Relaxed structures: F-43m BeTe(110) on Cmcm BaPdS2(010)

5 cells of BeTe(110) on 3 of BaPdS2(010), with [001] along [001]; the film is strained by +1.9% and −0.7% in the plane and +0.1% along its normal. The learned potential PET-MAD placed the film on the substrate, for up to three pairs of terminations. DFT then relaxed up to 6 Å on each side of the interface, with the rest of the substrate held and the rest of the film rigid, and the same atoms of each slab alone.

The interface (30 Ba, 50 Be, 30 Pd, 60 S and 50 Te atoms), relaxed in r2SCAN+rVV10:
220
Lattice="5.6048 0 0 0 20.3313 0 0 0 57.6" pbc="T T F"
Ba 1.395 3.394 6.522
Ba 1.395 10.171 6.522
Ba 1.395 16.948 6.522
S 4.201 1.616 6.855
S 4.202 5.174 6.858
S 4.201 8.393 6.855
S 4.202 11.951 6.858
S 4.201 15.17 6.855
S 4.202 18.729 6.858
Pd 2.806 0.006 7.909
Pd 5.601 0.007 7.905
Pd 2.806 6.783 7.909
Pd 5.601 6.784 7.905
Pd 2.806 13.56 7.909
Pd 5.601 13.561 7.905
S 1.401 1.62 8.976
S 1.4 5.168 8.976
S 1.401 8.397 8.976
S 1.4 11.945 8.976
S 1.401 15.174 8.976
S 1.4 18.722 8.976
Ba 4.206 3.389 9.553
Ba 4.206 10.166 9.553
Ba 4.206 16.943 9.553
Ba 1.401 0 11.68
Ba 1.401 6.777 11.68
Ba 1.401 13.554 11.68
S 4.204 1.78 12.256
S 4.204 4.997 12.256
S 4.204 8.557 12.256
S 4.204 11.775 12.256
S 4.204 15.334 12.256
S 4.204 18.552 12.256
Pd 0 3.389 13.284
Pd 2.802 3.389 13.284
Pd 0 10.166 13.284
Pd 2.802 10.166 13.284
Pd 0 16.943 13.284
Pd 2.802 16.943 13.284
S 1.401 1.78 14.312
S 1.401 4.997 14.312
S 1.401 8.557 14.312
S 1.401 11.775 14.312
S 1.401 15.334 14.312
S 1.401 18.552 14.312
Ba 4.204 0 14.889
Ba 4.204 6.777 14.889
Ba 4.204 13.554 14.889
Ba 1.401 3.389 17.013
Ba 1.401 10.166 17.013
Ba 1.401 16.943 17.013
S 4.204 1.609 17.589
S 4.204 5.168 17.589
S 4.204 8.386 17.589
S 4.204 11.945 17.589
S 4.204 15.163 17.589
S 4.204 18.722 17.589
Pd 0 0 18.617
Pd 2.802 0 18.617
Pd 0 6.777 18.617
Pd 2.802 6.777 18.617
Pd 0 13.554 18.617
Pd 2.802 13.554 18.617
S 1.401 1.609 19.646
S 1.401 5.168 19.646
S 1.401 8.386 19.646
S 1.401 11.945 19.646
S 1.401 15.163 19.646
S 1.401 18.722 19.646
Ba 4.204 3.389 20.222
Ba 4.204 10.166 20.222
Ba 4.204 16.943 20.222
Ba 1.401 0 22.346
Ba 1.401 6.777 22.346
Ba 1.401 13.554 22.346
S 4.204 1.78 22.923
S 4.204 4.997 22.923
S 4.204 8.557 22.923
S 4.204 11.775 22.923
S 4.204 15.334 22.923
S 4.204 18.552 22.923
Pd 0 3.389 23.951
Pd 2.802 3.389 23.951
Pd 0 10.166 23.951
Pd 2.802 10.166 23.951
Pd 0 16.943 23.951
Pd 2.802 16.943 23.951
S 1.401 1.78 24.979
S 1.401 4.997 24.979
S 1.401 8.557 24.979
S 1.401 11.775 24.979
S 1.401 15.334 24.979
S 1.401 18.552 24.979
Ba 4.204 0 25.556
Ba 4.204 6.777 25.556
Ba 4.204 13.554 25.556
Ba 1.428 10.166 27.579
Ba 1.36 3.45 27.723
Ba 1.353 16.884 27.723
S 4.371 8.361 28.161
S 4.357 11.975 28.16
S 4.118 1.531 28.315
S 4.331 5.113 28.301
S 4.316 15.223 28.295
S 4.119 18.806 28.32
Pd 0.143 6.826 29.306
Pd 2.965 6.838 29.314
Pd 0.127 13.512 29.304
Pd 2.95 13.5 29.309
Pd 2.706 0.004 29.466
Pd 5.525 0.005 29.477
S 1.558 8.466 30.122
S 1.543 11.872 30.12
S 1.295 1.671 30.567
S 1.294 18.674 30.569
S 1.576 5.491 30.691
Ba 4.097 10.173 30.69
S 1.559 14.851 30.685
Ba 3.839 3.321 30.754
Ba 3.831 17.008 30.751
Be 1.194 6.076 32.746
Be 1.185 14.278 32.745
Be 0.972 1.824 32.773
Be 0.972 18.533 32.771
Te 5.015 0.014 32.971
Te 5.382 8.097 33.051
Te 5.375 12.26 33.052
Te 5.589 4.044 33.293
Te 5.589 16.315 33.294
Be 0.831 10.179 33.558
Te 2.537 1.987 34.878
Te 2.622 6.103 34.88
Te 2.619 14.256 34.879
Te 2.537 18.372 34.878
Be 3.938 4.028 35.046
Be 4.018 8.082 35.035
Te 2.673 10.18 35.027
Be 4.015 12.277 35.037
Be 3.936 16.331 35.046
Be 3.938 0.014 35.076
Be 1.163 2.045 36.939
Be 1.195 6.092 36.921
Be 1.194 14.269 36.921
Be 1.163 18.316 36.939
Te 5.392 0.015 36.999
Te 5.377 4.07 37.012
Te 5.417 8.131 37.007
Be 1.171 10.18 36.997
Te 5.417 12.23 37.007
Te 5.376 16.291 37.011
Be 3.975 0.013 38.964
Te 2.585 2.049 38.963
Be 3.975 4.08 38.964
Te 2.585 6.115 38.963
Be 3.975 8.146 38.964
Te 2.585 10.181 38.963
Be 3.975 12.212 38.964
Te 2.585 14.247 38.963
Be 3.975 16.278 38.964
Te 2.585 18.314 38.963
Te 5.387 0.015 40.961
Be 1.173 2.046 40.962
Te 5.387 4.082 40.961
Be 1.173 6.113 40.962
Te 5.387 8.148 40.961
Be 1.173 10.179 40.962
Te 5.387 12.214 40.961
Be 1.173 14.245 40.962
Te 5.387 16.28 40.961
Be 1.173 18.311 40.962
Be 3.975 0.013 42.96
Te 2.585 2.049 42.959
Be 3.975 4.08 42.96
Te 2.585 6.115 42.959
Be 3.975 8.146 42.96
Te 2.585 10.181 42.959
Be 3.975 12.212 42.96
Te 2.585 14.247 42.959
Be 3.975 16.278 42.96
Te 2.585 18.314 42.959
Te 5.387 0.015 44.957
Be 1.173 2.046 44.958
Te 5.387 4.082 44.957
Be 1.173 6.113 44.958
Te 5.387 8.148 44.957
Be 1.173 10.179 44.958
Te 5.387 12.214 44.957
Be 1.173 14.245 44.958
Te 5.387 16.28 44.957
Be 1.173 18.311 44.958
Be 3.962 0.016 46.928
Be 3.962 4.082 46.928
Be 3.962 8.149 46.928
Be 3.962 12.215 46.928
Be 3.962 16.281 46.928
Te 2.576 2.049 46.953
Te 2.576 6.116 46.953
Te 2.576 10.182 46.953
Te 2.576 14.248 46.953
Te 2.576 18.314 46.953
Te 5.389 0.017 48.922
Te 5.389 4.084 48.922
Te 5.389 8.15 48.922
Te 5.389 12.216 48.922
Te 5.389 16.282 48.922
Be 1.182 2.051 48.997
Be 1.182 6.117 48.997
Be 1.182 10.183 48.997
Be 1.182 14.25 48.997
Be 1.182 18.316 48.997
Be 3.563 0.015 50.45
Be 3.563 4.081 50.45
Be 3.563 8.148 50.45
Be 3.563 12.214 50.45
Be 3.563 16.28 50.45
Te 2.474 2.048 51.072
Te 2.474 6.114 51.072
Te 2.474 10.18 51.072
Te 2.474 14.246 51.072
Te 2.474 18.313 51.072

The strained slab of F-43m BeTe(110) alone (50 Be and 50 Te atoms), relaxed in r2SCAN+rVV10:
100
Lattice="5.6048 0 0 0 20.3313 0 0 0 32" pbc="T T F"
Te 5.295 0.019 6.887
Te 5.297 4.085 6.888
Te 5.296 8.152 6.891
Te 5.295 12.219 6.89
Te 5.296 16.285 6.888
Be 0.781 2.052 7.511
Be 0.781 6.12 7.512
Be 0.78 10.186 7.512
Be 0.781 14.251 7.512
Be 0.781 18.318 7.511
Be 4.002 0.023 8.963
Te 2.606 2.055 9.039
Be 4.003 4.089 8.963
Te 2.607 6.123 9.039
Be 4.002 8.156 8.965
Te 2.603 10.188 9.041
Be 4.001 12.221 8.965
Te 2.607 14.254 9.038
Be 4.003 16.288 8.964
Te 2.606 18.321 9.039
Te 5.396 0.021 11.006
Be 1.182 2.053 11.033
Te 5.398 4.086 11.007
Be 1.181 6.12 11.033
Te 5.398 8.154 11.007
Be 1.18 10.187 11.035
Te 5.397 12.22 11.007
Be 1.182 14.253 11.032
Te 5.399 16.287 11.007
Be 1.182 18.32 11.033
Be 3.996 0.018 13.005
Te 2.606 2.053 13.004
Be 3.996 4.084 13.005
Te 2.606 6.119 13.004
Be 3.996 8.15 13.005
Te 2.606 10.186 13.004
Be 3.996 12.217 13.005
Te 2.606 14.252 13.004
Be 3.996 16.283 13.005
Te 2.606 18.318 13.004
Te 5.408 0.02 15.002
Be 1.193 2.051 15.003
Te 5.408 4.086 15.002
Be 1.193 6.117 15.003
Te 5.408 8.152 15.002
Be 1.193 10.184 15.003
Te 5.408 12.219 15.002
Be 1.193 14.25 15.003
Te 5.408 16.285 15.002
Be 1.193 18.316 15.003
Be 3.996 0.018 17.001
Te 2.606 2.053 17
Be 3.996 4.084 17.001
Te 2.606 6.119 17
Be 3.996 8.15 17.001
Te 2.606 10.186 17
Be 3.996 12.217 17.001
Te 2.606 14.252 17
Be 3.996 16.283 17.001
Te 2.606 18.318 17
Te 5.408 0.02 18.998
Be 1.193 2.051 18.999
Te 5.408 4.086 18.998
Be 1.193 6.117 18.999
Te 5.408 8.152 18.998
Be 1.193 10.184 18.999
Te 5.408 12.219 18.998
Be 1.193 14.25 18.999
Te 5.408 16.285 18.998
Be 1.193 18.316 18.999
Be 3.983 0.021 20.969
Te 2.596 2.054 20.993
Be 3.983 4.087 20.969
Te 2.596 6.12 20.993
Be 3.983 8.153 20.969
Te 2.596 10.187 20.993
Be 3.983 12.219 20.969
Te 2.596 14.253 20.993
Be 3.983 16.286 20.969
Te 2.596 18.319 20.993
Te 5.409 0.022 22.962
Be 1.202 2.055 23.037
Te 5.409 4.088 22.962
Be 1.202 6.122 23.037
Te 5.409 8.155 22.962
Be 1.202 10.188 23.037
Te 5.409 12.221 22.962
Be 1.202 14.254 23.037
Te 5.409 16.287 22.962
Be 1.202 18.321 23.037
Be 3.584 0.02 24.491
Be 3.584 4.086 24.491
Be 3.584 8.152 24.491
Be 3.584 12.218 24.491
Be 3.584 16.285 24.491
Te 2.495 2.052 25.113
Te 2.495 6.119 25.113
Te 2.495 10.185 25.113
Te 2.495 14.251 25.113
Te 2.495 18.317 25.113
